Relaxed structures from a DFT study of these cases:
- B on Si's site in CoSi2 (Fm-3m)
- interstitial B in CoSi2 (Fm-3m)
- B on Co's site in CoSi2 (Fm-3m)

They can include metastable forms and reference structures, such as a clean host or a free molecule. Learned potentials proposed many of the starting structures, and made any amorphous part.

A periodic cell (BCo64Si128), relaxed in r2SCAN:
193
Lattice="0 10.632 10.632 10.632 0 10.632 10.632 10.632 0" pbc="T T T"
Si 3.952 3.952 1.198
Si 1.298 1.298 1.298
Si 6.637 6.637 1.324
Si 9.287 9.287 1.322
Co 5.143 2.724 2.724
Co 2.724 5.143 2.724
Co 7.965 5.317 2.663
Co 5.317 7.965 2.663
B 3.211 3.211 3.211
Si 11.927 11.927 3.937
Si 3.952 1.198 3.952
Si 1.198 3.952 3.952
Si 6.699 4.017 4.017
Si 4.017 6.699 4.017
Si 6.705 6.705 4.002
Si 9.305 6.651 3.995
Si 6.651 9.305 3.995
Si 9.321 9.321 3.977
Si 11.946 9.278 3.984
Si 9.278 11.946 3.984
Si 4.29 4.29 4.29
Co 2.724 2.724 5.143
Co 7.965 2.663 5.317
Co 10.631 5.318 5.318
Co 2.663 7.965 5.317
Co 8.023 8.023 5.335
Co 13.282 7.968 5.317
Co 5.318 10.631 5.318
Co 10.651 10.651 5.315
Co 7.968 13.282 5.317
Co 5.479 5.479 5.479
Si 6.637 1.324 6.637
Si 1.324 6.637 6.637
Si 11.958 6.649 6.649
Si 11.97 9.312 6.645
Si 14.615 9.3 6.641
Si 6.649 11.958 6.649
Si 9.312 11.97 6.645
Si 12.002 12.002 6.597
Si 14.618 11.988 6.615
Si 9.3 14.615 6.641
Si 11.988 14.618 6.615
Si 4.017 4.017 6.699
Si 6.705 4.002 6.705
Si 9.305 3.995 6.651
Si 4.002 6.705 6.705
Si 9.333 6.66 6.66
Si 3.995 9.305 6.651
Si 6.66 9.333 6.66
Si 9.336 9.336 6.668
Si 6.753 6.753 6.753
Co 5.317 2.663 7.965
Co 2.663 5.317 7.965
Co 8.023 5.335 8.023
Co 13.282 5.317 7.968
Co 5.335 8.023 8.023
Co 10.652 7.991 7.991
Co 15.936 7.967 7.967
Co 7.991 10.652 7.991
Co 13.298 10.659 7.953
Co 5.317 13.282 7.968
Co 10.659 13.298 7.953
Co 7.967 15.936 7.967
Si 9.287 1.322 9.287
Si 6.651 3.995 9.305
Si 9.321 3.977 9.321
Si 11.946 3.984 9.278
Si 11.97 6.645 9.312
Si 14.615 6.641 9.3
Si 3.995 6.651 9.305
Si 6.66 6.66 9.333
Si 9.336 6.668 9.336
Si 1.322 9.287 9.287
Si 3.977 9.321 9.321
Si 6.668 9.336 9.336
Si 9.318 9.318 9.318
Si 11.986 9.315 9.315
Si 14.606 9.299 9.299
Si 17.265 9.295 9.295
Si 3.984 11.946 9.278
Si 6.645 11.97 9.312
Si 9.315 11.986 9.315
Si 11.964 11.964 9.3
Si 14.624 11.966 9.302
Si 17.268 11.954 9.293
Si 6.641 14.615 9.3
Si 9.299 14.606 9.299
Si 11.966 14.624 9.302
Si 14.622 14.622 9.316
Si 9.295 17.265 9.295
Si 11.954 17.268 9.293
Co 5.318 5.318 10.631
Co 10.642 10.642 10.642
Co 15.941 10.625 10.625
Co 13.292 13.292 10.629
Co 18.592 13.283 10.62
Co 10.625 15.941 10.625
Co 13.283 18.592 10.62
Co 10.651 5.315 10.651
Co 7.991 7.991 10.652
Co 13.298 7.953 10.659
Co 5.315 10.651 10.651
Co 7.953 13.298 10.659
Si 11.927 3.937 11.927
Si 9.278 3.984 11.946
Si 3.984 9.278 11.946
Si 3.937 11.927 11.927
Si 19.905 11.93 11.93
Si 11.93 19.905 11.93
Si 6.649 6.649 11.958
Si 9.312 6.645 11.97
Si 12.002 6.597 12.002
Si 14.618 6.615 11.988
Si 6.645 9.312 11.97
Si 9.315 9.315 11.986
Si 11.964 9.3 11.964
Si 14.624 9.302 11.966
Si 17.268 9.293 11.954
Si 6.597 12.002 12.002
Si 9.3 11.964 11.964
Si 11.967 11.967 11.967
Si 14.618 11.957 11.957
Si 17.265 11.955 11.955
Si 6.615 14.618 11.988
Si 9.302 14.624 11.966
Si 11.957 14.618 11.957
Si 14.619 14.619 11.959
Si 17.272 14.614 11.958
Si 9.293 17.268 11.954
Si 11.955 17.265 11.955
Si 14.614 17.272 11.958
Co 7.968 5.317 13.282
Co 5.317 7.968 13.282
Co 10.659 7.953 13.298
Co 13.292 10.629 13.292
Co 18.592 10.62 13.283
Co 7.953 10.659 13.298
Co 10.629 13.292 13.292
Co 15.942 13.288 13.288
Co 21.203 13.258 13.258
Co 13.288 15.942 13.288
Co 10.62 18.592 13.283
Co 13.258 21.203 13.258
Si 9.3 6.641 14.615
Si 11.988 6.615 14.618
Si 6.641 9.3 14.615
Si 9.299 9.299 14.606
Si 11.966 9.302 14.624
Si 14.622 9.316 14.622
Si 6.615 11.988 14.618
Si 9.302 11.966 14.624
Si 11.957 11.957 14.618
Si 14.619 11.959 14.619
Si 17.272 11.958 14.614
Si 9.316 14.622 14.622
Si 11.959 14.619 14.619
Si 14.616 14.616 14.616
Si 17.271 14.615 14.615
Si 19.895 14.606 14.606
Si 11.958 17.272 14.614
Si 14.615 17.271 14.615
Si 17.271 17.271 14.614
Si 14.606 19.895 14.606
Co 7.967 7.967 15.936
Co 10.625 10.625 15.941
Co 13.288 13.288 15.942
Co 15.945 15.945 15.945
Co 21.259 15.935 15.935
Co 15.935 21.259 15.935
Si 9.295 9.295 17.265
Si 11.954 9.293 17.268
Si 9.293 11.954 17.268
Si 11.955 11.955 17.265
Si 14.614 11.958 17.272
Si 11.958 14.614 17.272
Si 14.615 14.615 17.271
Si 17.271 14.614 17.271
Si 14.614 17.271 17.271
Si 17.274 17.274 17.274
Si 19.927 17.267 17.267
Si 17.267 19.927 17.267
Co 13.283 10.62 18.592
Co 10.62 13.283 18.592
Co 21.253 18.593 18.593
Co 18.593 21.253 18.593
Si 11.93 11.93 19.905
Si 14.606 14.606 19.895
Si 17.267 17.267 19.927
Si 19.915 19.915 19.915
Co 13.258 13.258 21.203
Co 21.238 21.238 21.238
Co 15.935 15.935 21.259
Co 18.593 18.593 21.253

A periodic cell (BCo63Si128), relaxed in r2SCAN:
192
Lattice="0 10.632 10.632 10.632 0 10.632 10.632 10.632 0" pbc="T T T"
B 0 0 0
Co 2.619 2.619 0
Co 5.316 5.316 0
Co 8.013 8.013 0
Si 1.32 1.32 1.32
Si 3.977 3.977 1.319
Si 6.655 6.655 1.319
Si 9.312 9.312 1.32
Co 2.619 0 2.619
Co 0 2.619 2.619
Co 10.632 8.013 2.619
Co 8.013 10.632 2.619
Co 5.313 2.657 2.657
Co 2.657 5.313 2.657
Co 7.975 5.319 2.657
Co 5.319 7.975 2.657
Si 3.977 1.319 3.977
Si 1.319 3.977 3.977
Si 3.986 3.986 3.986
Si 6.645 3.987 3.987
Si 3.987 6.645 3.987
Si 6.646 6.646 3.986
Si 9.313 6.655 3.977
Si 6.655 9.313 3.977
Si 9.302 9.302 4.001
Si 11.962 9.302 4.001
Si 9.302 11.962 4.001
Si 11.962 11.962 4.001
Co 5.316 0 5.316
Co 2.657 2.657 5.313
Co 7.975 2.657 5.319
Co 0 5.316 5.316
Co 5.316 5.316 5.316
Co 10.632 5.316 5.316
Co 2.657 7.975 5.319
Co 7.975 7.975 5.313
Co 13.289 7.975 5.313
Co 5.316 10.632 5.316
Co 10.632 10.632 5.317
Co 7.975 13.289 5.313
Si 3.987 3.987 6.645
Si 6.646 3.986 6.646
Si 3.986 6.646 6.646
Si 6.645 6.645 6.645
Si 9.302 6.645 6.645
Si 11.962 6.645 6.645
Si 6.645 9.302 6.645
Si 9.302 9.302 6.647
Si 11.962 9.302 6.647
Si 14.619 9.302 6.645
Si 6.645 11.962 6.645
Si 9.302 11.962 6.647
Si 11.962 11.962 6.647
Si 14.619 11.962 6.645
Si 9.302 14.619 6.645
Si 11.962 14.619 6.645
Si 6.655 1.319 6.655
Si 9.313 3.977 6.655
Si 1.319 6.655 6.655
Si 3.977 9.313 6.655
Co 8.013 0 8.013
Co 10.632 2.619 8.013
Co 5.319 2.657 7.975
Co 2.657 5.319 7.975
Co 7.975 5.313 7.975
Co 13.289 5.313 7.975
Co 0 8.013 8.013
Co 5.313 7.975 7.975
Co 10.632 7.974 7.974
Co 15.95 7.975 7.975
Co 2.619 10.632 8.013
Co 7.974 10.632 7.974
Co 13.29 10.632 7.974
Co 5.313 13.289 7.975
Co 10.632 13.29 7.974
Co 7.975 15.95 7.975
Si 9.312 1.32 9.312
Si 6.655 3.977 9.313
Si 9.302 4.001 9.302
Si 11.962 4.001 9.302
Si 6.645 6.645 9.302
Si 9.302 6.647 9.302
Si 11.962 6.647 9.302
Si 14.619 6.645 9.302
Si 3.977 6.655 9.313
Si 1.32 9.312 9.312
Si 4.001 9.302 9.302
Si 6.647 9.302 9.302
Si 9.303 9.303 9.303
Si 11.961 9.303 9.303
Si 14.617 9.302 9.302
Si 17.263 9.302 9.302
Si 4.001 11.962 9.302
Si 6.647 11.962 9.302
Si 9.303 11.961 9.303
Si 11.961 11.961 9.303
Si 14.617 11.962 9.302
Si 17.263 11.962 9.302
Si 6.645 14.619 9.302
Si 9.302 14.617 9.302
Si 11.962 14.617 9.302
Si 14.619 14.619 9.302
Si 9.302 17.263 9.302
Si 11.962 17.263 9.302
Co 8.013 2.619 10.632
Co 5.316 5.316 10.632
Co 10.632 5.317 10.632
Co 2.619 8.013 10.632
Co 7.974 7.974 10.632
Co 13.29 7.974 10.632
Co 5.317 10.632 10.632
Co 10.632 10.632 10.632
Co 15.947 10.632 10.632
Co 7.974 13.29 10.632
Co 13.29 13.29 10.632
Co 10.632 15.947 10.632
Si 9.302 4.001 11.962
Si 11.962 4.001 11.962
Si 6.645 6.645 11.962
Si 9.302 6.647 11.962
Si 11.962 6.647 11.962
Si 14.619 6.645 11.962
Si 4.001 9.302 11.962
Si 6.647 9.302 11.962
Si 9.303 9.303 11.961
Si 11.961 9.303 11.961
Si 14.617 9.302 11.962
Si 17.263 9.302 11.962
Si 4.001 11.962 11.962
Si 6.647 11.962 11.962
Si 9.303 11.961 11.961
Si 11.961 11.961 11.961
Si 14.617 11.962 11.962
Si 17.263 11.962 11.962
Si 19.944 11.952 11.952
Si 6.645 14.619 11.962
Si 9.302 14.617 11.962
Si 11.962 14.617 11.962
Si 14.619 14.619 11.962
Si 17.287 14.609 11.951
Si 9.302 17.263 11.962
Si 11.962 17.263 11.962
Si 14.609 17.287 11.951
Si 11.952 19.944 11.952
Co 7.975 5.313 13.289
Co 5.313 7.975 13.289
Co 10.632 7.974 13.29
Co 7.974 10.632 13.29
Co 13.29 10.632 13.29
Co 10.632 13.29 13.29
Co 15.95 13.289 13.289
Co 13.289 15.95 13.289
Si 9.302 6.645 14.619
Si 11.962 6.645 14.619
Si 6.645 9.302 14.619
Si 9.302 9.302 14.617
Si 11.962 9.302 14.617
Si 14.619 9.302 14.619
Si 6.645 11.962 14.619
Si 9.302 11.962 14.617
Si 11.962 11.962 14.617
Si 14.619 11.962 14.619
Si 17.287 11.951 14.609
Si 9.302 14.619 14.619
Si 11.962 14.619 14.619
Si 14.618 14.618 14.618
Si 17.278 14.618 14.618
Si 19.945 14.609 14.609
Si 11.951 17.287 14.609
Si 14.618 17.278 14.618
Si 17.277 17.277 14.618
Si 14.609 19.945 14.609
Co 10.632 10.632 15.947
Co 15.948 15.948 15.948
Co 7.975 7.975 15.95
Co 13.289 13.289 15.95
Si 9.302 9.302 17.263
Si 11.962 9.302 17.263
Si 9.302 11.962 17.263
Si 11.962 11.962 17.263
Si 14.609 11.951 17.287
Si 11.951 14.609 17.287
Si 14.618 14.618 17.278
Si 17.277 14.618 17.277
Si 14.618 17.277 17.277
Si 17.278 17.278 17.278
Si 19.945 17.287 17.287
Si 17.287 19.945 17.287
Si 11.952 11.952 19.944
Si 14.609 14.609 19.945
Si 17.287 17.287 19.945
Si 19.944 19.944 19.944

A periodic cell (BCo64Si127), relaxed in r2SCAN:
192
Lattice="0 10.632 10.632 10.632 0 10.632 10.632 10.632 0" pbc="T T T"
Co 8.018 8.018 0.002
Co 0.217 0.217 0.324
B 1.622 1.622 1.036
Si 4.033 4.033 1.298
Si 6.669 6.669 1.326
Si 9.317 9.317 1.359
Co 2.334 0.217 2.441
Co 0.217 2.334 2.441
Co 5.287 2.651 2.644
Co 2.651 5.287 2.644
Co 7.965 5.306 2.661
Co 10.611 7.944 2.679
Co 5.306 7.965 2.661
Co 7.944 10.611 2.679
Si 3.925 1.331 3.927
Si 1.331 3.925 3.927
Si 3.979 3.979 3.997
Si 6.633 3.976 3.985
Si 3.976 6.633 3.985
Si 6.633 6.633 3.99
Si 9.282 6.626 4.008
Si 6.626 9.282 4.008
Si 9.278 9.278 4.012
Si 11.931 9.317 3.973
Si 9.317 11.931 3.973
Si 11.943 11.943 4.127
Co 5.272 0.012 5.262
Co 7.969 2.649 5.321
Co 0.012 5.272 5.262
Co 5.306 5.306 5.321
Co 10.629 5.306 5.325
Co 2.649 7.969 5.321
Co 7.954 7.954 5.336
Co 13.288 8.018 5.272
Co 5.306 10.629 5.325
Co 10.611 10.611 5.346
Co 8.018 13.288 5.272
Co 13.277 13.277 5.331
Si 6.644 1.308 6.646
Si 6.641 3.976 6.648
Si 1.308 6.644 6.646
Si 3.976 6.641 6.648
Si 11.964 6.669 6.621
Si 14.62 9.312 6.636
Si 6.669 11.964 6.621
Si 9.312 14.62 6.636
Si 3.981 3.981 6.653
Si 9.305 3.976 6.657
Si 6.631 6.631 6.659
Si 9.3 6.633 6.656
Si 3.976 9.305 6.657
Si 6.633 9.3 6.656
Si 9.282 9.282 6.664
Si 11.956 9.293 6.658
Si 9.293 11.956 6.658
Si 11.951 11.951 6.683
Si 14.616 11.96 6.651
Si 11.96 14.616 6.651
Co 8.028 0.012 8.018
Co 10.646 2.651 8.002
Co 7.969 5.306 7.984
Co 0.012 8.028 8.018
Co 5.306 7.969 7.984
Co 10.629 7.965 7.984
Co 2.651 10.646 8.002
Co 7.965 10.629 7.984
Co 13.291 10.623 7.978
Co 10.623 13.291 7.978
Co 15.946 13.278 7.976
Co 13.278 15.946 7.976
Si 6.637 3.981 9.308
Si 9.293 3.979 9.311
Si 11.992 4.033 9.257
Si 3.981 6.637 9.308
Si 6.641 6.641 9.313
Si 9.305 6.633 9.314
Si 11.966 6.642 9.299
Si 14.638 6.671 9.284
Si 3.979 9.293 9.311
Si 6.633 9.305 9.314
Si 9.297 9.297 9.31
Si 11.959 9.299 9.308
Si 14.623 9.297 9.299
Si 17.286 9.312 9.301
Si 4.033 11.992 9.257
Si 6.642 11.966 9.299
Si 9.299 11.959 9.308
Si 11.959 11.959 9.309
Si 14.615 11.956 9.307
Si 17.271 11.96 9.306
Si 6.671 14.638 9.284
Si 9.297 14.623 9.299
Si 11.956 14.615 9.307
Si 14.619 14.619 9.303
Si 9.312 17.286 9.301
Si 11.96 17.271 9.306
Si 9.363 1.331 9.365
Si 1.331 9.363 9.365
Co 10.646 5.287 10.639
Co 7.969 7.969 10.641
Co 13.293 7.968 10.629
Co 5.287 10.646 10.639
Co 10.631 10.631 10.636
Co 15.944 10.623 10.631
Co 7.968 13.293 10.629
Co 13.288 13.288 10.634
Co 18.591 13.277 10.645
Co 10.623 15.944 10.631
Co 15.946 15.946 10.644
Co 13.277 18.591 10.645
Si 12.014 3.929 11.908
Si 9.315 6.641 11.95
Si 6.641 9.315 11.95
Si 3.929 12.014 11.908
Si 9.363 3.925 11.959
Si 6.644 6.644 11.982
Si 11.967 6.638 11.955
Si 14.623 6.642 11.955
Si 9.301 9.301 11.962
Si 11.964 9.297 11.958
Si 14.614 9.299 11.963
Si 17.264 9.293 11.966
Si 3.925 9.363 11.959
Si 19.795 11.943 11.978
Si 6.638 11.967 11.955
Si 9.297 11.964 11.958
Si 11.96 11.96 11.962
Si 14.613 11.959 11.963
Si 17.239 11.951 11.971
Si 6.642 14.623 11.955
Si 9.299 14.614 11.963
Si 11.959 14.613 11.963
Si 14.615 14.615 11.966
Si 17.271 14.616 11.962
Si 11.951 17.239 11.971
Si 9.293 17.264 11.966
Si 14.616 17.271 11.962
Si 11.943 19.795 11.978
Co 8.028 5.272 13.278
Co 5.272 8.028 13.278
Co 10.637 7.968 13.285
Co 7.968 10.637 13.285
Co 13.286 10.631 13.291
Co 10.631 13.286 13.291
Co 15.944 13.291 13.299
Co 13.291 15.944 13.299
Si 20.011 14.533 14.543
Si 14.533 20.011 14.543
Si 9.308 6.645 14.614
Si 11.972 6.641 14.607
Si 6.645 9.308 14.614
Si 9.312 9.312 14.61
Si 11.959 9.301 14.621
Si 14.612 9.297 14.625
Si 6.641 11.972 14.607
Si 9.301 11.959 14.621
Si 11.964 11.964 14.625
Si 14.614 11.959 14.623
Si 17.264 11.956 14.629
Si 9.297 14.612 14.625
Si 11.959 14.614 14.623
Si 14.623 14.623 14.624
Si 17.286 14.62 14.61
Si 11.956 17.264 14.629
Si 14.62 17.286 14.61
Si 17.291 17.291 14.581
Co 7.987 7.987 15.935
Co 15.968 15.968 15.925
Co 10.637 10.637 15.954
Co 13.293 13.293 15.954
Si 17.315 14.631 17.238
Si 14.631 17.315 17.238
Si 9.308 9.308 17.276
Si 11.972 9.315 17.281
Si 9.315 11.972 17.281
Si 11.967 11.967 17.284
Si 14.623 11.966 17.28
Si 11.966 14.623 17.28
Si 14.638 14.638 17.251
Si 17.295 17.295 17.259
Si 19.973 17.291 17.263
Si 17.291 19.973 17.263
Co 15.991 13.309 18.562
Co 13.309 15.991 18.562
Co 18.629 15.968 18.585
Co 15.968 18.629 18.585
Si 14.697 14.697 19.857
Si 17.315 17.315 19.922
Si 12.014 12.014 19.993
Si 20.011 20.011 20.021
Co 13.395 13.395 21.159
Co 15.991 15.991 21.245

A periodic cell (BCo64Si127), relaxed in r2SCAN:
192
Lattice="0 10.632 10.632 10.632 0 10.632 10.632 10.632 0" pbc="T T T"
Co 5.307 5.307 -0.001
Co 8.039 8.039 0.02
Co 2.549 2.549 0.064
Co 0.497 0.497 0.497
Si 3.974 3.974 1.318
Si 6.658 6.658 1.314
Si 9.383 9.383 1.339
B 1.664 1.664 1.664
Co 2.549 0.064 2.549
Co 0.064 2.549 2.549
Si 3.974 1.318 3.974
Si 1.318 3.974 3.974
Si 3.985 3.985 3.985
Si 6.641 3.984 3.984
Si 3.984 6.641 3.984
Si 6.642 6.642 3.979
Si 9.297 6.638 3.989
Si 6.638 9.297 3.989
Si 9.29 9.29 3.985
Si 11.963 9.3 3.986
Si 9.3 11.963 3.986
Si 11.971 11.971 3.994
Co 5.307 -0.001 5.307
Co -0.001 5.307 5.307
Co 5.314 5.314 5.314
Co 7.969 7.969 5.317
Co 13.293 7.989 5.306
Co 10.631 10.631 5.296
Co 7.989 13.293 5.306
Co 13.284 13.284 5.311
Si 3.984 3.984 6.641
Si 6.642 3.979 6.642
Si 9.297 3.989 6.638
Si 3.979 6.642 6.642
Si 6.641 6.641 6.641
Si 9.306 6.645 6.645
Si 11.97 6.645 6.645
Si 3.989 9.297 6.638
Si 6.645 9.306 6.645
Si 9.301 9.301 6.641
Si 11.957 9.302 6.643
Si 14.624 9.299 6.649
Si 6.645 11.97 6.645
Si 9.302 11.957 6.643
Si 11.958 11.958 6.647
Si 14.614 11.96 6.645
Si 9.299 14.624 6.649
Si 11.96 14.614 6.645
Si 6.658 1.314 6.658
Si 1.314 6.658 6.658
Co 8.039 0.02 8.039
Co 7.969 5.317 7.969
Co 13.293 5.306 7.989
Co 0.02 8.039 8.039
Co 5.317 7.969 7.969
Co 10.632 7.973 7.973
Co 7.973 10.632 7.973
Co 13.288 10.627 7.97
Co 5.306 13.293 7.989
Co 10.627 13.288 7.97
Co 15.943 13.284 7.969
Co 13.284 15.943 7.969
Si 6.638 3.989 9.297
Si 9.29 3.985 9.29
Si 11.963 3.986 9.3
Si 3.989 6.638 9.297
Si 6.645 6.645 9.306
Si 9.301 6.641 9.301
Si 11.957 6.643 9.302
Si 14.624 6.649 9.299
Si 3.985 9.29 9.29
Si 6.641 9.301 9.301
Si 9.3 9.3 9.3
Si 11.96 9.302 9.302
Si 14.616 9.301 9.301
Si 17.273 9.307 9.307
Si 3.986 11.963 9.3
Si 6.643 11.957 9.302
Si 9.302 11.96 9.302
Si 11.96 11.96 9.298
Si 14.614 11.959 9.3
Si 17.262 11.967 9.301
Si 6.649 14.624 9.299
Si 9.301 14.616 9.301
Si 11.959 14.614 9.3
Si 14.617 14.617 9.299
Si 9.307 17.273 9.307
Si 11.967 17.262 9.301
Si 9.383 1.339 9.383
Si 1.339 9.383 9.383
Co 10.631 5.296 10.631
Co 7.973 7.973 10.632
Co 13.288 7.97 10.627
Co 5.296 10.631 10.631
Co 10.631 10.631 10.631
Co 15.946 10.631 10.631
Co 7.97 13.288 10.627
Co 13.287 13.287 10.632
Co 18.595 13.281 10.626
Co 10.631 15.946 10.631
Co 15.947 15.947 10.634
Co 13.281 18.595 10.626
Si 9.3 3.986 11.963
Si 11.971 3.994 11.971
Si 6.645 6.645 11.97
Si 9.302 6.643 11.957
Si 11.958 6.647 11.958
Si 14.614 6.645 11.96
Si 3.986 9.3 11.963
Si 6.643 9.302 11.957
Si 9.302 9.302 11.96
Si 11.96 9.298 11.96
Si 14.614 9.3 11.959
Si 17.262 9.301 11.967
Si 3.994 11.971 11.971
Si 6.647 11.958 11.958
Si 9.298 11.96 11.96
Si 11.959 11.959 11.959
Si 14.615 11.964 11.964
Si 17.244 11.964 11.964
Si 19.827 11.987 11.987
Si 6.645 14.614 11.96
Si 9.3 14.614 11.959
Si 11.964 14.615 11.964
Si 14.617 14.617 11.961
Si 17.274 14.622 11.96
Si 11.964 17.244 11.964
Si 9.301 17.262 11.967
Si 14.622 17.274 11.96
Si 11.987 19.827 11.987
Co 7.989 5.306 13.293
Co 13.284 5.311 13.284
Co 5.306 7.989 13.293
Co 10.627 7.97 13.288
Co 15.943 7.969 13.284
Co 7.97 10.627 13.288
Co 13.287 10.632 13.287
Co 18.595 10.626 13.281
Co 5.311 13.284 13.284
Co 10.632 13.287 13.287
Co 15.949 13.296 13.296
Co 7.969 15.943 13.284
Co 13.296 15.949 13.296
Co 10.626 18.595 13.281
Si 9.299 6.649 14.624
Si 11.96 6.645 14.614
Si 6.649 9.299 14.624
Si 9.301 9.301 14.616
Si 11.959 9.3 14.614
Si 14.617 9.299 14.617
Si 6.645 11.96 14.614
Si 9.3 11.959 14.614
Si 11.964 11.964 14.615
Si 14.617 11.961 14.617
Si 17.274 11.96 14.622
Si 9.299 14.617 14.617
Si 11.961 14.617 14.617
Si 14.623 14.623 14.623
Si 17.28 14.624 14.624
Si 19.969 14.586 14.586
Si 11.96 17.274 14.622
Si 14.624 17.28 14.624
Si 17.284 17.284 14.617
Si 14.586 19.969 14.586
Co 13.284 7.969 15.943
Co 10.631 10.631 15.946
Co 15.947 10.634 15.947
Co 7.969 13.284 15.943
Co 13.296 13.296 15.949
Co 10.634 15.947 15.947
Co 15.952 15.952 15.952
Co 18.612 18.612 15.964
Si 11.964 11.964 17.244
Si 9.307 9.307 17.273
Si 11.967 9.301 17.262
Si 9.301 11.967 17.262
Si 14.622 11.96 17.274
Si 11.96 14.622 17.274
Si 14.624 14.624 17.28
Si 17.284 14.617 17.284
Si 14.617 17.284 17.284
Si 17.281 17.281 17.281
Si 19.964 17.296 17.296
Si 17.296 19.964 17.296
Co 13.281 10.626 18.595
Co 10.626 13.281 18.595
Co 18.612 15.964 18.612
Co 15.964 18.612 18.612
Si 11.987 11.987 19.827
Si 19.945 19.945 19.945
Si 14.586 14.586 19.969
Si 17.296 17.296 19.964

A periodic cell (BCo64Si127), relaxed in r2SCAN:
192
Lattice="0 10.632 10.632 10.632 0 10.632 10.632 10.632 0" pbc="T T T"
Co 5.304 5.304 0
Co 8.011 8.011 0.006
Co 0.13 0.13 0.13
Co 2.575 2.575 0.055
Si 3.975 3.975 1.321
Si 6.651 6.651 1.314
Si 9.334 9.334 1.346
B 1.603 1.603 1.603
Co 2.575 0.055 2.575
Co 0.055 2.575 2.575
Si 3.975 1.321 3.975
Si 1.321 3.975 3.975
Si 3.983 3.983 3.983
Si 6.642 3.983 3.983
Si 3.983 6.642 3.983
Si 6.642 6.642 3.982
Si 9.295 6.639 3.992
Si 6.639 9.295 3.992
Si 9.294 9.294 3.988
Si 11.961 9.308 3.976
Si 9.308 11.961 3.976
Si 11.966 11.966 3.969
Co 5.304 0 5.304
Co 0 5.304 5.304
Co 5.311 5.311 5.311
Co 7.97 7.97 5.32
Co 13.291 7.987 5.307
Co 10.635 10.635 5.303
Co 7.987 13.291 5.307
Co 13.283 13.283 5.31
Si 3.983 3.983 6.642
Si 6.642 3.982 6.642
Si 9.295 3.992 6.639
Si 3.982 6.642 6.642
Si 6.64 6.64 6.64
Si 9.306 6.645 6.645
Si 11.968 6.645 6.645
Si 3.992 9.295 6.639
Si 6.645 9.306 6.645
Si 9.304 9.304 6.641
Si 11.958 9.304 6.642
Si 14.623 9.301 6.647
Si 6.645 11.968 6.645
Si 9.304 11.958 6.642
Si 11.959 11.959 6.646
Si 14.615 11.961 6.643
Si 9.301 14.623 6.647
Si 11.961 14.615 6.643
Si 6.651 1.314 6.651
Si 1.314 6.651 6.651
Co 8.011 0.006 8.011
Co 7.97 5.32 7.97
Co 13.291 5.307 7.987
Co 0.006 8.011 8.011
Co 5.32 7.97 7.97
Co 10.633 7.973 7.973
Co 15.956 7.979 7.979
Co 7.973 10.633 7.973
Co 13.289 10.629 7.972
Co 5.307 13.291 7.987
Co 10.629 13.289 7.972
Co 15.947 13.284 7.97
Co 13.284 15.947 7.97
Co 7.979 15.956 7.979
Si 9.334 1.346 9.334
Si 6.639 3.992 9.295
Si 9.294 3.988 9.294
Si 11.961 3.976 9.308
Si 3.992 6.639 9.295
Si 6.645 6.645 9.306
Si 9.304 6.641 9.304
Si 11.958 6.642 9.304
Si 14.623 6.647 9.301
Si 1.346 9.334 9.334
Si 3.988 9.294 9.294
Si 6.641 9.304 9.304
Si 9.302 9.302 9.302
Si 11.96 9.303 9.303
Si 14.619 9.303 9.303
Si 17.284 9.307 9.307
Si 3.976 11.961 9.308
Si 6.642 11.958 9.304
Si 9.303 11.96 9.303
Si 11.96 11.96 9.3
Si 14.617 11.959 9.301
Si 17.273 11.961 9.303
Si 6.647 14.623 9.301
Si 9.303 14.619 9.303
Si 11.959 14.617 9.301
Si 14.618 14.618 9.299
Si 9.307 17.284 9.307
Si 11.961 17.273 9.303
Co 10.635 5.303 10.635
Co 7.973 7.973 10.633
Co 13.289 7.972 10.629
Co 5.303 10.635 10.635
Co 10.633 10.633 10.633
Co 15.947 10.631 10.631
Co 7.972 13.289 10.629
Co 13.289 13.289 10.631
Co 18.589 13.298 10.627
Co 10.631 15.947 10.631
Co 15.947 15.947 10.634
Co 13.298 18.589 10.627
Si 9.308 3.976 11.961
Si 11.966 3.969 11.966
Si 6.645 6.645 11.968
Si 9.304 6.642 11.958
Si 11.959 6.646 11.959
Si 14.615 6.643 11.961
Si 3.976 9.308 11.961
Si 6.642 9.304 11.958
Si 9.303 9.303 11.96
Si 11.96 9.3 11.96
Si 14.617 9.301 11.959
Si 17.273 9.303 11.961
Si 3.969 11.966 11.966
Si 6.646 11.959 11.959
Si 9.3 11.96 11.96
Si 11.962 11.962 11.962
Si 14.618 11.963 11.963
Si 17.266 11.963 11.963
Si 19.871 11.966 11.966
Si 6.643 14.615 11.961
Si 9.301 14.617 11.959
Si 11.963 14.618 11.963
Si 14.618 14.618 11.961
Si 17.274 14.624 11.964
Si 9.303 17.273 11.961
Si 11.963 17.266 11.963
Si 14.624 17.274 11.964
Si 11.966 19.871 11.966
Co 7.987 5.307 13.291
Co 13.283 5.31 13.283
Co 5.307 7.987 13.291
Co 10.629 7.972 13.289
Co 15.947 7.97 13.284
Co 7.972 10.629 13.289
Co 13.289 10.631 13.289
Co 18.589 10.627 13.298
Co 5.31 13.283 13.283
Co 10.631 13.289 13.289
Co 15.948 13.294 13.294
Co 7.97 15.947 13.284
Co 13.294 15.948 13.294
Co 10.627 18.589 13.298
Si 9.301 6.647 14.623
Si 11.961 6.643 14.615
Si 6.647 9.301 14.623
Si 9.303 9.303 14.619
Si 11.959 9.301 14.617
Si 14.618 9.299 14.618
Si 6.643 11.961 14.615
Si 9.301 11.959 14.617
Si 11.963 11.963 14.618
Si 14.618 11.961 14.618
Si 17.274 11.964 14.624
Si 9.299 14.618 14.618
Si 11.961 14.618 14.618
Si 14.623 14.623 14.623
Si 17.279 14.622 14.622
Si 19.96 14.591 14.591
Si 11.964 17.274 14.624
Si 14.622 17.279 14.622
Si 17.281 17.281 14.616
Si 14.591 19.96 14.591
Co 13.284 7.97 15.947
Co 10.631 10.631 15.947
Co 15.947 10.634 15.947
Co 7.97 13.284 15.947
Co 13.294 13.294 15.948
Co 10.634 15.947 15.947
Co 7.979 7.979 15.956
Co 15.953 15.953 15.953
Si 9.307 9.307 17.284
Si 11.961 9.303 17.273
Si 9.303 11.961 17.273
Si 11.963 11.963 17.266
Si 14.624 11.964 17.274
Si 11.964 14.624 17.274
Si 14.622 14.622 17.279
Si 17.281 14.616 17.281
Si 14.616 17.281 17.281
Si 17.283 17.283 17.283
Si 19.953 17.287 17.287
Si 17.287 19.953 17.287
Co 13.298 10.627 18.589
Co 10.627 13.298 18.589
Si 11.966 11.966 19.871
Si 14.591 14.591 19.96
Si 17.287 17.287 19.953
Si 20.007 20.007 20.007
